Relaxed structures: amorphous Ta54Ge22Nb18Pb6 oxide

A learned potential made each cell by melting and quenching, and DFT then relaxed it at 0 K.

A cell of the glass, with its volume free (Ge7Nb5O71Pb2Ta17), relaxed in r2SCAN+rVV10:
102
Lattice="11.4697 0 0 0 11.4697 0 0 0 11.4697" pbc="T T T"
O 1.959 4.94 0.133
O 4.744 4.462 0.245
O 0.901 1.401 0.263
Ge 0.349 5.555 0.361
O 3.712 8.469 0.395
O 10.894 4.071 0.47
O 0.272 10.117 0.493
Ge 2.106 9.25 0.746
O 2.845 10.856 0.69
Nb 8.984 3.764 0.833
Ta 5.46 8.361 0.933
O 9.918 8.415 0.954
O 9.162 5.787 1.162
O 10.25 0.534 1.268
O 5.681 6.611 1.403
O 2.833 2.007 1.497
O 6.963 0.877 1.584
O 7.239 4.352 1.582
O 0.244 6.48 1.814
Nb 10.115 10.219 1.969
Ta 5.542 4.78 2.114
O 9.272 2.799 2.255
Ta 9.914 6.974 2.449
Pb 0.046 1.994 2.483
O 5.396 2.771 2.537
O 2.01 9.014 2.528
O 5.805 9.28 2.468
O 8.466 10.256 2.674
O 3.63 4.523 2.832
Ta 3.478 2.682 3.05
O 8.189 7.712 3.076
O 10.817 8.702 3.241
O 11.407 11.054 3.316
Ta 6.282 1.072 3.397
O 6.097 5.333 3.854
O 10.117 5.862 3.947
Ta 7.212 9.119 3.918
Ta 1.048 9.619 4.002
O 4.442 1.161 4.093
O 6.475 10.916 4.266
O 7.372 2.049 4.425
O 2.235 2.251 4.462
O 2.241 10.881 4.82
O 6.147 7.943 4.969
Ge 6.399 6.231 5.3
O 8.498 9.519 5.349
O 9.259 3.627 5.365
O 1.047 8.338 5.433
Ge 9.496 5.321 5.464
Ta 3.077 0.981 5.723
O 9.609 1.004 5.701
O 8.038 6.171 5.915
Ta 8.203 2.3 6.254
O 5.262 5.672 6.492
Nb 9.051 10.87 6.5
O 3.931 2.553 6.575
O 10.788 5.586 6.606
O 6.634 3.333 6.683
O 11.006 10.524 6.751
O 4.418 11.403 6.764
O 7.458 0.513 6.881
O 1.729 0.944 7.061
O 3.104 7.289 7.063
Ge 1.561 8.08 7.09
Ge 5.221 3.03 7.639
O 2.006 9.646 7.755
O 8.915 2.731 8.009
Ta 0.82 11.062 8.033
Nb 4.361 6.271 8.071
O 0.366 7.416 8.193
O 8.904 10.36 8.326
Nb 5.341 11.364 8.392
Ta 10.789 5.745 8.493
O 6.369 9.799 8.628
O 9.013 5.689 8.684
O 5.745 1.765 8.768
O 4.736 4.316 8.752
O 10.918 0.971 8.852
O 11.292 3.958 8.981
O 5.607 7.102 9.037
Ge 10.203 2.568 9.121
O 2.936 5.853 9.327
O 11.252 9.979 9.47
O 4.01 11.352 9.628
Ta 7.955 9.797 9.832
O 1.508 0.12 9.87
O 9.043 8.149 9.851
O 2.782 2.669 10.053
O 7.076 0.076 10.298
Pb 7.526 6.318 10.291
Ta 3.357 4.385 10.478
O 11.027 6.465 10.47
Ta 10.869 8.592 10.709
O 9.863 2.034 10.774
Ta 11.078 0.315 10.85
O 7.573 3.068 10.985
Ta 2.824 0.959 11.105
O 6.79 8.774 11.144
O 9.425 10.431 11.053
O 1.247 8.09 11.171
Ta 6.564 1.524 11.335
O 4.742 1.517 11.417

A cell of the glass, with its volume free (Ge6Nb6O69Pb2Ta16), relaxed in r2SCAN+rVV10:
99
Lattice="11.173 0 0 0 11.173 0 0 0 11.173" pbc="T T T"
O 10.555 2.845 0.045
O 6.899 6.939 0.219
O 11.041 5.737 0.362
O 1.707 7.518 0.496
O 5.623 0.248 0.736
O 4.131 6.738 0.84
Ge 5.702 5.819 0.942
O 3.554 9.277 0.89
Pb 1.092 10.023 1.003
O 9.492 7.55 1.337
Ta 7.257 1.097 1.399
O 9.218 4.622 1.552
Ta 7.859 8.431 1.579
Ge 4.367 10.631 1.597
O 9.071 1.087 1.954
O 3.098 0.564 2.095
Ge 10.105 6.055 2.115
Ta 2.437 6.836 2.146
O 7.643 10.37 2.078
O 2.804 5.059 2.279
O 5.671 5.097 2.541
O 6.391 7.74 2.596
O 10.764 10.267 2.64
O 0.534 6.305 2.975
O 6.658 1.673 3.051
O 2.044 8.542 3.133
O 5.021 10.019 3.141
O 4.017 3.04 3.291
Ta 9.227 10.873 3.34
O 1.07 2.037 3.45
O 8.98 6.204 3.485
O 4.021 6.899 3.506
O 8.703 8.797 3.492
Nb 2.888 1.58 3.789
Ta 4.234 4.82 3.809
Nb 5.161 8.413 4.035
O 10.744 4.138 4.364
O 9.755 1.199 4.474
Ge 10.971 2.413 4.617
O 2.269 11.054 4.626
O 4.596 0.996 4.702
O 2.454 5.148 4.764
Ta 8.465 7.337 4.852
Nb 1.983 9.291 4.883
O 7.737 10.897 4.913
Nb 6.368 1.213 5.011
Ta 0.667 5.596 5.04
O 0.024 9.57 5.139
O 6.639 8.469 5.209
O 3.835 8.79 5.331
O 2.575 2.485 5.507
O 5.106 4.793 5.535
O 7.387 5.971 5.553
O 10.171 6.756 5.648
O 1.295 7.376 5.605
O 6.867 2.831 5.723
O 8.946 8.727 6.303
O 0.068 2.389 6.402
Nb 10.927 8.416 6.624
O 6.115 0.203 6.696
Ta 6.822 4.554 6.739
Ta 7.256 9.898 6.707
O 0.704 4.772 6.805
O 1.731 9.311 6.94
O 8.8 4.357 6.983
Ta 2.049 2.561 7.289
Pb 3.446 5.964 7.438
O 2.482 0.756 7.757
Ta 10.389 3.839 7.768
O 6.219 8.684 7.759
O 3.227 3.782 7.932
O 6.56 5.984 8.027
O 0.06 7.27 8.134
O 10.826 9.914 8.159
O 8.262 10.399 8.208
O 6.496 3.44 8.37
Ta 1.577 10.425 8.481
O 9.446 2.321 8.608
O 0.712 2.708 8.752
O 8.433 7.795 9.079
Ta 6.504 7.506 9.219
O 10.701 5.04 9.289
O 4.663 6.66 9.393
O 2.257 6.673 9.473
O 2.62 9.352 9.558
Ta 9.25 9.474 9.604
O 0.94 0.368 9.941
Nb 10.583 1.565 9.899
Ta 0.461 6.822 9.95
Ge 6.884 3.668 10.06
O 8.359 4.628 10.074
O 5.337 8.788 10.214
O 9.578 0.072 10.434
O 10.848 8.543 10.364
Ta 3.664 7.942 10.47
O 5.616 4.48 10.975
O 8.007 9.309 11.049
O 7.306 2.277 11.076
Ge 9.811 4.461 11.058

A cell of the glass, with its volume free (Ge7Nb5O71Pb2Ta17), relaxed in r2SCAN+rVV10:
102
Lattice="11.3406 0 0 0 11.3406 0 0 0 11.3406" pbc="T T T"
O 3.476 8.481 0.09
Ge 5.749 5.029 0.448
O 8.509 1.927 0.559
O 5.671 3.298 0.611
Ta 11.098 9.878 0.574
O 5.055 0.726 0.676
O 2.752 3.009 0.671
O 0.768 8.177 0.749
O 8.438 7.164 0.891
O 0.092 2.173 1.032
Ta 1.809 1.381 1.09
O 2.337 5.949 1.24
Ge 3.589 7.236 1.261
O 6.114 8.758 1.265
O 5.155 6.446 1.512
Ta 6.092 10.684 1.476
O 0.924 10.979 1.463
O 10.916 5.922 1.574
Ge 9.81 1.95 1.688
O 7.073 5.226 1.791
Nb 9.094 5.192 1.752
O 9.902 9.519 1.952
Ta 6.986 7.353 2.247
O 7.47 0.026 2.478
O 9.516 3.515 2.545
O 2.545 1.371 2.793
O 3.26 7.764 2.906
O 4.802 10.348 2.9
O 9.838 0.828 3.036
O 7.817 8.894 3.204
O 8.615 6.367 3.393
Ta 8.945 10.362 3.431
O 1.549 4.016 3.616
Ge 3.762 9.254 3.717
Pb 1.24 6.208 3.814
O 2.202 10.023 3.81
O 6.26 7.05 4.002
Ta 2.432 2.595 4.335
O 4.296 2.89 4.254
O 10.63 9.924 4.43
O 1.233 1.148 5.048
Pb 8.957 2.514 4.95
Ta 0.913 10.649 4.977
O 6.76 2.116 5.202
Ta 7.751 6.598 5.213
O 4.628 5.334 5.284
O 4.25 8.647 5.268
O 8.436 11.015 5.294
O 7.289 4.723 5.395
Ta 5.665 3.556 5.466
O 8.274 8.419 5.768
O 9.652 6.267 5.943
O 2.381 6.321 6.018
Ta 4.54 6.968 6.135
O 2.468 3.201 6.174
O 1.434 9.766 6.476
O 10.637 2.368 6.605
O 6.338 6.903 6.612
Nb 8.512 9.939 6.856
O 5.034 3.25 7.187
O 10.442 10.974 7.283
O 6.704 9.63 7.446
O 3.309 0.915 7.5
Ta 10.219 6.628 7.665
O 9.858 8.631 7.714
O 0.208 5.25 7.77
Ta 1.939 6.098 7.849
O 0.68 7.674 7.788
Nb 3.213 2.855 7.853
O 3.725 7.203 7.895
Nb 11.176 1.542 8.077
Ta 0.313 9.606 8.173
O 2.925 4.625 8.531
O 8.664 5.946 8.477
O 1.121 0.027 8.582
O 1.364 2.511 8.583
O 8.258 10.844 8.792
O 2.636 9.496 8.972
Ta 3.149 0.05 9.169
O 9.749 1.81 9.279
Ta 6.529 9.656 9.359
O 4.94 10.826 9.402
O 4.041 2.088 9.648
Ge 3.51 8.078 9.634
O 5.275 8.254 9.599
O 2.11 6.912 9.788
O 7.85 8.288 9.816
O 6.829 1.747 9.899
O 11.278 9.446 9.98
O 10.423 6.836 10.061
Ta 8.468 0.798 10.278
Ta 8.317 6.541 10.293
O 6.649 5.743 10.453
O 1.049 4.764 10.697
Ge 5.366 2.003 10.816
O 4.18 5.23 10.824
O 2.456 0.455 10.902
O 7.103 10.654 11.063
O 9.887 11.199 11.242
Ge 2.66 4.579 11.331
O 9.043 4.856 11.301
Nb 0.427 6.508 11.299

A cell of the glass, with its volume free (Ge7Nb6O70PbTa16), relaxed in r2SCAN+rVV10:
100
Lattice="11.4408 0 0 0 11.4408 0 0 0 11.4408" pbc="T T T"
O 1.112 1.389 0.074
O 7.348 8.654 0.096
Ta 9.037 9.929 0.072
Ge 8.281 3.032 0.289
O 3.745 0.631 0.361
O 2.212 9.844 0.387
O 6.926 1.912 0.492
O 3.536 3.358 0.658
O 9.826 2.37 0.816
O 8.458 4.643 0.91
Ta 5.631 7.647 0.882
Ge 3.171 5.049 0.976
O 10.469 11.18 1.032
O 4.966 9.395 1.245
Ta 0.57 9.802 1.196
Nb 11.295 1.469 1.469
O 4.382 6.291 1.462
O 7.921 10.675 1.606
O 9.998 8.813 1.65
O 1.029 2.834 2.159
O 0.889 8.209 2.208
O 2.183 5.155 2.418
O 6.78 7.224 2.403
O 1.123 11.246 2.418
O 6.501 4.108 2.477
Ta 8.294 4.971 2.815
O 9.604 6.361 2.851
O 5.435 0.741 3.094
Ta 7.082 11.222 3.129
O 7.645 1.764 3.255
O 3.905 3.062 3.287
Ta 10.577 8.008 3.298
O 10.726 1.262 3.409
Ta 5.712 2.681 3.38
Pb 2.701 7.156 3.527
O 9.164 3.62 3.644
Nb 1.999 3.315 3.707
O 6.475 9.539 3.783
O 11.203 9.706 4.078
Ta 7.205 7.844 4.186
O 1.81 1.616 4.411
O 7.336 5.758 4.441
O 0.471 6.908 4.391
O 8.974 8.316 4.448
Nb 0.752 11.327 4.437
Nb 9.192 1.658 4.467
O 0.435 4.021 4.589
O 8.405 11.355 4.555
O 2.909 4.711 5.009
O 6.081 3.335 5.091
Ge 0.17 5.501 5.438
O 1.975 10.631 5.604
O 6.076 7.844 5.682
O 10.851 0.534 5.757
O 9.972 5.633 5.917
O 3.378 7.157 5.947
O 8.904 2.388 6.127
Ta 6.702 4.877 6.185
Ta 3.065 5.339 6.734
O 5.152 5.633 6.777
O 1.171 5.525 6.906
O 7.82 6.246 6.973
O 4.199 9.566 6.963
Nb 4.802 7.872 7.088
O 3.837 0.885 7.408
Ge 11.037 0.263 7.512
O 7.185 3.735 7.544
O 3.584 3.741 7.608
Ta 2.695 10.749 7.578
Ta 9.485 5.839 7.8
O 1.265 0.549 7.854
O 1.416 9.318 8.001
Nb 8.666 2.517 8.102
O 10.444 10.176 8.064
O 10.688 7.257 8.153
O 7.456 1.045 8.345
O 9.886 4.109 8.272
O 10.195 1.479 8.383
O 3.514 6.783 8.396
Ge 3.905 2.26 8.474
O 6.206 8.047 8.477
Ta 11.362 8.776 9.052
O 3.312 10.498 9.405
O 5.305 2.136 9.525
O 8.526 6.141 9.488
O 2.585 2.3 9.609
Ta 7.452 7.607 9.826
O 9.083 8.726 9.872
O 8.173 2.826 9.994
Ge 2.888 7.136 10.013
O 1.264 7.749 10.035
Ta 6.757 1.03 10.138
O 5.765 10.91 10.443
O 8.437 11.372 10.566
O 2.676 5.602 10.838
O 4.104 8.18 10.774
O 11.084 9.626 10.843
O 6.234 6.556 10.88
Ta 4.023 10.304 11.156
Ge 2.763 1.991 11.3

A cell of the glass, with its volume free (Ge7Nb5O71Pb2Ta17), relaxed in r2SCAN+rVV10:
102
Lattice="11.5818 0 0 0 11.5818 0 0 0 11.5818" pbc="T T T"
Ta 10.203 9.028 0.137
O 4.039 8.742 0.284
O 3.086 3.557 0.505
Nb 10.883 6.037 0.546
O 0.137 10.056 0.807
O 10.126 3.139 1.144
O 9.22 5.589 1.203
O 8.722 8.706 1.285
O 11.225 7.768 1.51
O 5.978 3.895 1.708
O 0.345 5.036 1.838
Ta 8.066 4.083 1.961
O 4.019 1.558 2.146
Ge 3.029 2.99 2.126
O 4.712 6.679 2.055
O 6.169 9.188 2.057
Ta 4.263 8.621 2.195
O 7.964 2.188 2.368
O 2.305 8.422 2.461
Ta 0.681 9.309 2.461
O 1.361 2.485 2.638
O 3.999 10.504 2.611
O 8.765 11.059 2.626
Ta 7.836 9.39 2.795
Ta 11.174 3.669 2.939
Ta 5.333 5.198 2.963
O 10.785 1.61 3.076
O 7.228 5.401 3.119
O 1.137 11.06 3.051
Ge 9.085 1.114 3.159
O 3.68 4.137 3.277
O 9.433 4.076 3.425
Ta 4.212 0.392 3.727
Ge 1.011 1.057 3.784
O 8.292 7.913 3.849
O 11.031 9.11 3.926
O 5.928 1.167 4.116
O 4.626 8.364 4.116
O 2.685 1.174 4.485
O 0.273 4.232 4.599
O 6.989 10.182 4.642
O 8.675 1.003 4.858
O 5.237 5.314 4.926
Ge 7.081 0.315 5.133
O 0.251 1.264 5.323
O 4.494 10.861 5.319
Ge 8.197 7.577 5.564
O 11.492 6.926 5.674
Ta 5.227 9.124 5.736
O 1.597 9.282 5.666
Ta 11.256 8.936 5.81
O 8.509 5.927 5.964
O 6.551 7.78 6.045
O 2.338 5.091 6.057
Ta 4.098 4.648 6.225
Ta 0.367 5.269 6.292
O 9.403 8.608 6.292
O 11.059 10.668 6.532
O 4.098 2.79 6.554
O 6.932 0.816 6.805
O 7.619 3.566 6.867
O 3.807 8.594 6.877
O 10.454 4.395 6.985
Ta 0.036 0.854 7.161
O 6.142 9.979 7.351
O 2.093 11.471 7.364
O 9.867 1.51 7.478
Ta 2.269 9.559 7.459
O 1.309 2.279 7.577
Ta 8.737 5.151 7.674
Ta 3.149 1.672 7.805
O 4.531 5.488 7.799
Nb 8.082 2.125 7.866
O 0.628 8.589 7.882
O 0.744 5.96 8.124
O 4.527 0.416 8.224
O 9.787 6.539 8.451
O 7.173 5.753 8.642
Nb 6.25 11.27 8.603
O 8.305 11.133 8.742
O 0.013 0.095 8.979
O 8.901 3.62 9.024
O 6.824 1.651 9.182
Ge 5.558 5.961 9.204
Nb 11.386 7.285 9.182
O 3.343 2.605 9.345
O 3.003 9.392 9.266
O 5.28 7.644 9.498
Nb 9.894 11.234 9.685
O 10.614 9.318 9.785
O 5.619 10.317 10.118
Pb 2.497 4.637 10.223
Ge 4.436 8.996 10.201
O 9.775 1.498 10.359
O 4.898 4.925 10.428
O 10.902 4.645 10.698
O 0.791 6.863 10.691
Ta 9.574 3.265 10.912
O 9.94 7.273 10.863
Pb 5.366 2.777 11.261
O 9.347 10.737 11.41
O 7.839 3.687 11.555

A cell of the glass, with its volume free (Ge6Nb6O69Pb2Ta16), relaxed in r2SCAN+rVV10:
99
Lattice="11.1723 0 0 0 11.1723 0 0 0 11.1723" pbc="T T T"
Ge 3.714 8.994 0.205
O 9.788 5.863 0.334
O 2.117 9.749 0.298
O 5.684 1.187 0.573
O 4.129 3.774 0.645
Nb 6.071 4.826 0.609
Nb 7.392 1.836 0.861
O 7.927 11.044 0.944
O 1.322 1.04 0.951
O 10.662 10.174 1.195
O 7.459 5.8 1.286
O 4.857 6.143 1.332
O 8.588 8.263 1.495
Ta 3.004 5.037 1.624
O 4.319 8.664 1.84
O 6.425 3.366 1.896
O 1.583 3.951 2.126
Ta 9.214 6.441 2.095
O 2.362 6.871 2.071
Ta 8.843 9.984 2.091
Nb 0.701 0.219 2.543
O 10.168 4.842 2.631
O 10.787 7.499 2.61
O 8.086 1.883 2.741
O 1.352 9.627 2.945
O 11.132 2.015 3.098
Nb 4.398 7.205 3.077
O 4.846 1.909 3.425
O 3.907 5.262 3.361
O 10.02 11.055 3.386
Ta 1.257 7.781 3.478
O 2.247 0.779 3.625
O 7.606 9.882 3.583
Ta 0.373 4.101 3.661
O 8.462 6.712 3.82
Ta 6.518 2.837 3.882
O 6.847 4.634 4.113
O 5.929 7.479 4.148
O 0.961 5.786 4.303
Ta 9.533 1.705 4.352
O 3.127 7.656 4.364
Nb 3.344 1.917 4.59
O 2.097 3.286 4.744
O 10.114 3.439 4.799
O 7.78 2.035 5.105
Ta 7.244 6.233 5.213
O 0.77 8.427 5.202
Ta 6.814 9.441 5.236
O 5.312 2.975 5.549
O 4.99 9.925 5.49
O 10.498 1.035 5.801
Pb 2.813 5.461 6.028
O 8.671 5.363 6.149
O 3.448 1.034 6.23
O 7.409 7.931 6.196
O 7.631 10.609 6.334
O 5.927 5.528 6.459
Ge 4.051 10.649 6.799
Ge 5.763 3.87 7.022
O 0.274 4.469 7.031
O 10.573 7.386 7.039
O 2.561 9.788 6.968
Ta 0.987 8.712 7.05
Ta 9.975 5.715 7.429
O 10.886 10.146 7.37
Ge 10.717 0.691 7.489
O 2.107 7.143 7.553
O 4.233 3.986 7.836
O 7.171 3.319 7.925
O 5.154 10.885 8.117
O 0.776 1.779 8.207
O 9.182 1.039 8.262
Pb 7.954 10.178 8.545
Ge 0.663 3.683 8.608
O 2.179 4.872 8.635
O 8.681 6.189 8.809
O 9.98 3.634 8.916
O 1.082 8.657 9.074
O 0.021 6.018 9.204
Nb 8.374 2.584 9.265
O 6.965 0.976 9.505
Ta 1.899 6.813 9.54
O 3.04 0.344 9.692
O 4.428 2.347 9.711
Ta 3.737 4.11 9.758
Ta 5.096 0.588 9.937
O 0.138 11.006 9.861
O 5.286 5.163 9.998
O 1.572 3.03 10.089
Ge 9.777 6.755 10.069
O 3.469 7.77 10.136
Ta 1.478 1.081 10.225
O 9.77 8.509 10.174
O 7.161 3.409 10.699
Ta 0.339 9.225 10.829
O 4.966 10.033 10.752
O 9.036 1.921 10.941
O 2.597 5.457 10.887
O 0.862 7.427 11.129
